Relaxed structures: Im-3m Li(110) on Cmcm Y3Ge4(001)

15 cells of Li(110) on 6 of Y3Ge4(001), with [3-3-5] along [1-10]; the film is strained by +3.1% and −1.7% in the plane and +0.6% along its normal. The learned potential PET-MAD placed the film on the substrate, for up to three pairs of terminations. DFT then relaxed up to 6 Å on each side of the interface, with the rest of the substrate held and the rest of the film rigid, and the same atoms of each slab alone.

The interface (Ge48Li75Y36), relaxed in r2SCAN+rVV10:
159
Lattice="-4.0664 10.6334 0 -10.166 -5.3167 0 0 0 38.4" pbc="T T F"
Y -8.131 -3.504 7.326
Ge -10.169 -1.364 7.333
Ge -6.103 -1.364 7.333
Y -10.164 1.813 7.326
Y -6.098 1.813 7.326
Y -2.031 1.813 7.326
Ge -12.202 3.953 7.333
Ge -8.136 3.953 7.333
Ge -4.069 3.953 7.333
Y -8.131 7.129 7.326
Y -4.065 7.129 7.326
Ge -6.103 9.269 7.333
Ge -10.164 -2.96 9.358
Ge -6.097 -2.96 9.358
Y -8.133 -0.568 9.386
Y -4.066 -0.568 9.386
Ge -12.197 2.357 9.358
Ge -8.131 2.357 9.358
Ge -4.064 2.357 9.358
Y -10.166 4.749 9.386
Y -6.099 4.749 9.386
Y -2.033 4.748 9.386
Ge -6.098 7.674 9.358
Y -4.066 10.065 9.386
Ge -10.167 -1.295 11.416
Ge -6.1 -1.295 11.416
Ge -12.2 4.021 11.416
Ge -8.134 4.021 11.416
Ge -4.067 4.021 11.416
Ge -6.1 9.338 11.416
Y -8.132 -3.54 11.563
Y -10.165 1.777 11.563
Y -6.099 1.777 11.563
Y -2.033 1.777 11.563
Y -8.132 7.093 11.563
Y -4.066 7.093 11.563
Ge -8.133 0 12.946
Ge -4.066 0 12.946
Ge 0 0 12.946
Ge -10.166 5.317 12.946
Ge -6.1 5.317 12.946
Ge -2.033 5.317 12.946
Y -10.166 -1.802 14.32
Y -6.1 -1.802 14.32
Y -12.199 3.515 14.32
Y -8.133 3.515 14.32
Y -4.066 3.515 14.32
Y -6.1 8.832 14.32
Ge -8.133 -4.041 14.494
Ge -10.166 1.276 14.494
Ge -6.1 1.276 14.494
Ge -2.033 1.276 14.494
Ge -8.133 6.592 14.494
Ge -4.066 6.592 14.494
Y -4.074 0.47 16.399
Y -10.16 5.804 16.441
Y -10.165 -4.836 16.456
Ge -8.195 -2.417 16.521
Y -12.179 0.512 16.458
Y -8.157 0.492 16.454
Ge -6.084 2.95 16.475
Y -6.092 5.823 16.483
Ge -8.106 8.207 16.502
Ge -10.145 2.925 16.586
Ge -2.046 2.952 16.551
Ge -4.051 8.22 16.556
Ge -2.087 1.237 18.404
Ge -6.121 1.343 18.406
Ge -8.034 -4.022 18.509
Y -6.118 -1.719 18.511
Ge -10.211 1.215 18.538
Ge -8.234 6.602 18.509
Ge -3.961 6.588 18.511
Y -8.112 3.56 18.685
Y -6.105 8.834 18.677
Y -10.181 -1.843 18.753
Y -4.063 3.521 18.753
Y -12.152 3.601 18.812
Ge -4.149 0.233 19.538
Ge -10.204 -4.914 19.656
Ge -8.188 0.276 19.713
Ge -6.117 5.706 19.665
Li -12.148 0.557 19.956
Li -9.304 6.738 20.83
Li -2.541 1.404 21.025
Li -6.088 1.469 21.004
Li -4.083 6.962 21.031
Li -9.588 1.997 21.064
Ge -10.225 4.351 21.054
Li -12.094 6.224 21.078
Ge -2.413 3.902 21.442
Li -7.422 -1.297 21.56
Li -4.948 4.426 21.633
Li -4.187 -1.052 21.651
Li -7.691 4.455 21.669
Li -4.731 9.76 21.703
Li -10.355 -3.195 21.794
Li -10.206 -0.479 21.772
Li -6.586 7.175 21.792
Li -12.124 3.478 22.637
Li -4.176 2.423 23.387
Li -3.006 5.584 23.502
Li -10.742 7.009 23.494
Li -7.449 1.928 23.659
Li -9.495 4.409 23.695
Li -2.397 -0.085 23.939
Li -1.466 3.195 23.882
Li -5.673 -0.538 24
Li -10.418 1.299 24.03
Li -4.753 8.03 23.981
Li -9.486 -4.691 24.065
Li -8.656 -1.436 24.097
Li -6.178 5.043 24.124
Li -7.974 7.605 24.072
Li -8.978 -3.035 26.36
Li -5.996 -2.326 26.36
Li -10.74 -0.554 26.36
Li -7.758 0.155 26.36
Li -4.776 0.864 26.36
Li -1.794 1.573 26.36
Li -12.502 1.927 26.36
Li -9.52 2.636 26.36
Li -6.538 3.345 26.36
Li -3.556 4.054 26.36
Li -11.282 5.117 26.36
Li -8.3 5.826 26.36
Li -5.318 6.535 26.36
Li -7.08 9.016 26.36
Li -4.098 9.725 26.36
Li -9.588 -4.624 28.791
Li -11.35 -2.143 28.791
Li -8.368 -1.434 28.791
Li -5.386 -0.725 28.791
Li -2.404 -0.017 28.791
Li -10.13 1.047 28.791
Li -7.148 1.756 28.791
Li -4.166 2.465 28.791
Li -11.892 3.528 28.791
Li -8.91 4.237 28.791
Li -5.928 4.946 28.791
Li -2.946 5.655 28.791
Li -10.672 6.718 28.791
Li -7.69 7.427 28.791
Li -4.708 8.136 28.791
Li -8.994 -3.018 31.166
Li -6.012 -2.309 31.166
Li -10.756 -0.537 31.166
Li -7.774 0.172 31.166
Li -4.792 0.881 31.166
Li -1.81 1.59 31.166
Li -12.518 1.944 31.166
Li -9.536 2.653 31.166
Li -6.554 3.362 31.166
Li -3.572 4.071 31.166
Li -11.298 5.135 31.166
Li -8.316 5.843 31.166
Li -5.334 6.552 31.166
Li -7.096 9.033 31.166
Li -4.114 9.742 31.166

The strained slab of Im-3m Li(110) alone (Li75), relaxed in r2SCAN+rVV10:
75
Lattice="-4.0664 10.6334 0 -10.166 -5.3167 0 0 0 23.04" pbc="T T F"
Li -9.76 -2.726 6.715
Li -6.78 -2.025 6.714
Li -3.796 -1.31 6.728
Li -11.51 -0.238 6.72
Li -8.521 0.47 6.725
Li -5.545 1.173 6.717
Li -2.575 1.891 6.728
Li -10.286 2.944 6.72
Li -7.301 3.651 6.721
Li -4.328 4.376 6.725
Li -12.061 5.43 6.705
Li -9.065 6.133 6.728
Li -6.089 6.853 6.727
Li -3.111 7.568 6.726
Li -4.885 10.045 6.725
Li -9.997 -4.469 9.094
Li -8.788 -1.274 9.101
Li -5.815 -0.563 9.094
Li -2.825 0.147 9.101
Li -10.539 1.207 9.101
Li -7.567 1.919 9.098
Li -4.595 2.628 9.099
Li -1.6 3.332 9.101
Li -12.288 3.692 9.093
Li -9.335 4.391 9.104
Li -6.356 5.117 9.103
Li -3.356 5.81 9.099
Li -11.09 6.878 9.091
Li -8.111 7.589 9.107
Li -5.12 8.297 9.104
Li -8.95 -3.047 11.528
Li -5.968 -2.338 11.528
Li -10.712 -0.566 11.528
Li -7.73 0.143 11.528
Li -4.748 0.852 11.528
Li -1.766 1.561 11.528
Li -12.474 1.915 11.528
Li -9.492 2.624 11.528
Li -6.51 3.333 11.528
Li -3.528 4.042 11.528
Li -11.254 5.105 11.528
Li -8.272 5.814 11.528
Li -5.29 6.523 11.528
Li -7.052 9.004 11.528
Li -4.07 9.713 11.528
Li -9.56 -4.636 13.959
Li -11.322 -2.155 13.959
Li -8.34 -1.447 13.959
Li -5.358 -0.738 13.959
Li -2.376 -0.029 13.959
Li -10.102 1.035 13.959
Li -7.12 1.744 13.959
Li -4.138 2.452 13.959
Li -11.864 3.516 13.959
Li -8.882 4.225 13.959
Li -5.9 4.934 13.959
Li -2.918 5.643 13.959
Li -10.644 6.706 13.959
Li -7.662 7.415 13.959
Li -4.68 8.124 13.959
Li -8.966 -3.03 16.334
Li -5.984 -2.321 16.334
Li -10.728 -0.549 16.334
Li -7.746 0.16 16.334
Li -4.764 0.869 16.334
Li -1.782 1.578 16.334
Li -12.49 1.932 16.334
Li -9.508 2.641 16.334
Li -6.526 3.35 16.334
Li -3.544 4.059 16.334
Li -11.27 5.122 16.334
Li -8.288 5.831 16.334
Li -5.306 6.54 16.334
Li -7.068 9.021 16.334
Li -4.086 9.73 16.334

The interface (Ge48Li75Y36), relaxed in r2SCAN+rVV10:
159
Lattice="-4.0664 10.6334 0 -10.166 -5.3167 0 0 0 38.4" pbc="T T F"
Ge -8.132 -0.581 7.036
Ge -4.065 -0.58 7.036
Ge -10.165 4.736 7.036
Ge -6.098 4.736 7.036
Ge -2.032 4.736 7.036
Ge -4.065 10.053 7.036
Y -8.132 -3.563 8.137
Y -10.165 1.754 8.137
Y -6.099 1.754 8.137
Y -2.033 1.754 8.137
Y -8.132 7.071 8.137
Y -4.066 7.071 8.137
Ge -10.171 -1.264 8.375
Ge -6.104 -1.264 8.375
Ge -12.204 4.052 8.375
Ge -8.137 4.052 8.375
Ge -4.071 4.052 8.375
Ge -6.104 9.369 8.375
Ge -10.163 -2.95 10.298
Ge -6.097 -2.95 10.298
Ge -12.196 2.366 10.298
Ge -8.13 2.366 10.298
Ge -4.063 2.366 10.298
Ge -6.097 7.683 10.298
Y -8.134 -0.5 10.396
Y -4.068 -0.5 10.396
Y -10.167 4.817 10.396
Y -6.101 4.817 10.396
Y -2.034 4.817 10.396
Y -4.068 10.134 10.396
Ge -10.166 -1.276 12.349
Ge -6.1 -1.276 12.349
Ge -12.199 4.041 12.349
Ge -8.133 4.041 12.349
Ge -4.066 4.041 12.349
Ge -6.1 9.358 12.349
Y -8.133 -3.515 12.523
Y -10.166 1.802 12.523
Y -6.1 1.802 12.523
Y -2.033 1.802 12.523
Y -8.133 7.119 12.523
Y -4.066 7.119 12.523
Ge -8.133 0 13.897
Ge -4.066 0 13.897
Ge 0 0 13.897
Ge -10.166 5.317 13.897
Ge -6.1 5.317 13.897
Ge -2.033 5.317 13.897
Y -10.162 -1.827 15.26
Y -6.107 -1.83 15.258
Y -12.2 3.492 15.257
Y -8.136 3.487 15.254
Y -4.06 3.484 15.261
Y -6.094 8.803 15.26
Ge -8.134 -4.058 15.427
Ge -10.175 1.26 15.421
Ge -6.111 1.254 15.415
Ge -2.035 1.254 15.42
Ge -8.142 6.571 15.42
Ge -4.069 6.565 15.417
Y -10.158 -4.798 17.433
Y -12.2 0.511 17.432
Y -8.143 0.513 17.423
Y -4.068 0.512 17.421
Ge -2.013 2.916 17.445
Y -10.17 5.836 17.439
Y -6.097 5.828 17.429
Ge -4.051 8.223 17.425
Ge -8.13 -2.395 17.468
Ge -10.155 2.919 17.471
Ge -6.115 2.905 17.456
Ge -8.141 8.234 17.458
Y -4.073 3.501 19.416
Y -6.059 8.83 19.41
Ge -8.112 -4.073 19.52
Y -10.176 -1.777 19.483
Y -6.116 -1.77 19.485
Ge -2.063 1.233 19.509
Ge -10.167 1.303 19.487
Ge -6.146 1.267 19.468
Y -12.234 3.511 19.452
Y -8.131 3.543 19.511
Ge -4.064 6.51 19.537
Ge -8.153 6.624 19.482
Li -10.169 -4.671 20.808
Li -4.134 0.532 20.948
Li -6.166 5.919 20.901
Li -12.125 0.524 20.966
Li -8.188 0.521 20.966
Li -10.088 5.883 21.029
Li -8.103 -2.774 21.825
Li -6.146 2.388 21.837
Li -8.063 7.934 21.827
Li -2.086 2.478 21.853
Li -10.198 2.56 21.887
Li -4.074 7.765 21.889
Li -1.781 -0.53 22.346
Li -4.149 4.721 22.352
Li -12.387 4.92 22.398
Li -7.714 4.908 23.253
Li -10.037 -0.919 23.377
Li -6.642 -0.576 23.442
Li -3.991 0.615 24.027
Li -12.08 1.499 24.069
Li -8.453 1.868 24.14
Li -9.605 7.413 24.124
Li -10.474 4.422 24.238
Li -0.943 1.257 24.277
Li -5.153 6.263 24.337
Li -6.794 8.541 24.324
Li -8.393 -3.523 24.42
Li -5.634 2.999 24.372
Li -2.717 3.657 24.361
Li -3.763 9.223 24.369
Li -10.623 -2.663 26.654
Li -7.641 -1.954 26.654
Li -4.659 -1.245 26.654
Li -1.677 -0.537 26.654
Li -9.403 0.527 26.654
Li -6.421 1.236 26.654
Li -3.439 1.944 26.654
Li -11.165 3.008 26.654
Li -8.183 3.717 26.654
Li -5.201 4.426 26.654
Li -2.219 5.135 26.654
Li -12.927 5.489 26.654
Li -9.945 6.198 26.654
Li -6.963 6.907 26.654
Li -3.981 7.616 26.654
Li -8.251 -3.544 29.084
Li -10.013 -1.063 29.084
Li -7.031 -0.354 29.084
Li -4.049 0.355 29.084
Li -1.067 1.064 29.084
Li -11.775 1.418 29.084
Li -8.793 2.127 29.084
Li -5.811 2.836 29.084
Li -2.829 3.545 29.084
Li -13.537 3.9 29.084
Li -10.555 4.609 29.084
Li -7.573 5.317 29.084
Li -4.591 6.026 29.084
Li -9.335 7.799 29.084
Li -6.353 8.507 29.084
Li -10.639 -2.646 31.46
Li -7.657 -1.937 31.46
Li -4.675 -1.228 31.46
Li -1.693 -0.519 31.46
Li -9.419 0.544 31.46
Li -6.437 1.253 31.46
Li -3.455 1.962 31.46
Li -11.181 3.025 31.46
Li -8.199 3.734 31.46
Li -5.217 4.443 31.46
Li -2.235 5.152 31.46
Li -12.943 5.506 31.46
Li -9.961 6.215 31.46
Li -6.979 6.924 31.46
Li -3.997 7.633 31.46

The interface (Ge48Li75Y36), relaxed in r2SCAN+rVV10:
159
Lattice="-4.0664 10.6334 0 -10.166 -5.3167 0 0 0 38.4" pbc="T T F"
Ge -10.165 -2.832 7.098
Ge -6.098 -2.832 7.098
Ge -12.198 2.484 7.098
Ge -8.132 2.484 7.098
Ge -4.065 2.484 7.098
Ge -6.098 7.801 7.098
Y -8.133 -0.603 7.164
Y -4.066 -0.603 7.164
Y -10.166 4.714 7.164
Y -6.099 4.714 7.164
Y -2.033 4.714 7.164
Y -4.066 10.031 7.164
Ge -10.168 -1.331 9.151
Ge -6.101 -1.331 9.151
Ge -12.201 3.986 9.151
Ge -8.134 3.986 9.151
Ge -4.068 3.986 9.151
Ge -6.101 9.303 9.151
Y -8.132 -3.574 9.32
Y -10.165 1.742 9.32
Y -6.099 1.742 9.32
Y -2.033 1.742 9.32
Y -8.132 7.059 9.32
Y -4.066 7.059 9.32
Ge -8.133 -0.043 10.671
Ge -4.066 -0.043 10.671
Ge -10.166 5.274 10.671
Ge -6.1 5.274 10.671
Ge -2.033 5.274 10.671
Ge -4.066 10.59 10.671
Y -10.166 -1.802 12.083
Y -6.1 -1.802 12.083
Y -12.199 3.515 12.083
Y -8.133 3.515 12.083
Y -4.066 3.515 12.083
Y -6.1 8.832 12.083
Ge -8.133 -4.041 12.258
Ge -10.166 1.276 12.258
Ge -6.1 1.276 12.258
Ge -2.033 1.276 12.258
Ge -8.133 6.592 12.258
Ge -4.066 6.592 12.258
Y -10.166 -4.832 14.262
Ge -8.133 -2.416 14.262
Y -12.199 0.484 14.262
Y -8.133 0.485 14.262
Y -4.066 0.485 14.262
Ge -10.166 2.901 14.262
Ge -6.1 2.901 14.262
Ge -2.033 2.901 14.262
Y -10.166 5.801 14.262
Y -6.1 5.801 14.262
Ge -8.133 8.218 14.262
Ge -4.066 8.218 14.262
Ge -8.118 -4.073 16.22
Ge -10.151 1.278 16.183
Ge -6.106 1.283 16.183
Ge -2.038 1.279 16.201
Ge -8.128 6.585 16.218
Ge -4.092 6.59 16.2
Y -10.155 -1.82 16.438
Y -12.202 3.494 16.409
Y -6.099 -1.826 16.451
Y -8.125 3.524 16.524
Y -4.069 3.507 16.463
Y -6.122 8.829 16.471
Ge -4.081 10.231 18.101
Ge -8.126 -0.473 18.212
Ge -10.187 4.9 18.176
Ge -2.018 4.864 18.209
Ge -4.087 -0.518 18.311
Ge -6.117 4.758 18.459
Y -10.166 1.597 19.001
Y -6.073 1.585 19.009
Y -4.084 6.928 19.042
Y -8.162 -3.715 19.062
Y -2.019 1.591 19.055
Y -8.139 6.892 19.105
Ge -12.207 3.705 19.422
Ge -6.136 -1.616 19.535
Ge -10.145 -1.549 19.533
Ge -3.983 3.712 19.549
Ge -6.123 9.123 19.651
Ge -8.123 3.656 19.845
Li -3.9 10.074 20.817
Li -10.485 4.804 20.938
Li -8.092 -0.513 21.018
Li -1.923 4.92 21.015
Li -4.409 -0.511 21.095
Li -5.547 4.883 21.199
Li -12.429 2.63 21.729
Li -6.143 -2.859 21.839
Li -10.115 -2.698 21.821
Li -3.621 2.659 21.878
Li -6.225 7.794 21.858
Li -6.656 2.347 21.995
Li -9.399 2.352 21.963
Li -1.979 0.063 22.076
Li -8.073 5.101 22.069
Li -12.893 5.054 23.61
Li -4.015 6.548 23.676
Li -9.631 -0.114 23.826
Li -6.558 0.193 23.896
Li -4.372 -2.142 24.094
Li -2.267 4.277 24.143
Li -10.008 5.43 24.141
Li -7.929 -2.673 24.176
Li -3.707 0.965 24.208
Li -5.284 3.601 24.244
Li -0.836 1.743 24.277
Li -11.309 2.337 24.295
Li -6.836 6.031 24.298
Li -5.343 9.125 24.345
Li -8.214 2.94 24.417
Li -9.947 -1.948 26.625
Li -6.965 -1.239 26.625
Li -3.983 -0.53 26.625
Li -1.001 0.178 26.625
Li -11.71 0.533 26.625
Li -8.727 1.242 26.625
Li -5.745 1.951 26.625
Li -2.763 2.659 26.625
Li -10.49 3.723 26.625
Li -7.508 4.432 26.625
Li -4.526 5.141 26.625
Li -12.252 6.204 26.625
Li -9.27 6.913 26.625
Li -6.288 7.622 26.625
Li -3.306 8.331 26.625
Li -10.557 -3.538 29.056
Li -7.575 -2.829 29.056
Li -4.593 -2.12 29.056
Li -9.337 -0.348 29.056
Li -6.356 0.361 29.056
Li -3.373 1.07 29.056
Li -11.1 2.133 29.056
Li -8.118 2.842 29.056
Li -5.135 3.551 29.056
Li -2.154 4.26 29.056
Li -12.862 4.615 29.056
Li -9.88 5.324 29.056
Li -6.898 6.032 29.056
Li -3.916 6.741 29.056
Li -5.678 9.222 29.056
Li -9.964 -1.931 31.432
Li -6.982 -1.222 31.432
Li -3.999 -0.513 31.432
Li -1.018 0.196 31.432
Li -11.726 0.55 31.432
Li -8.744 1.259 31.432
Li -5.762 1.968 31.432
Li -2.78 2.677 31.432
Li -10.506 3.74 31.432
Li -7.524 4.449 31.432
Li -4.542 5.158 31.432
Li -12.268 6.221 31.432
Li -9.286 6.93 31.432
Li -6.304 7.639 31.432
Li -3.322 8.348 31.432
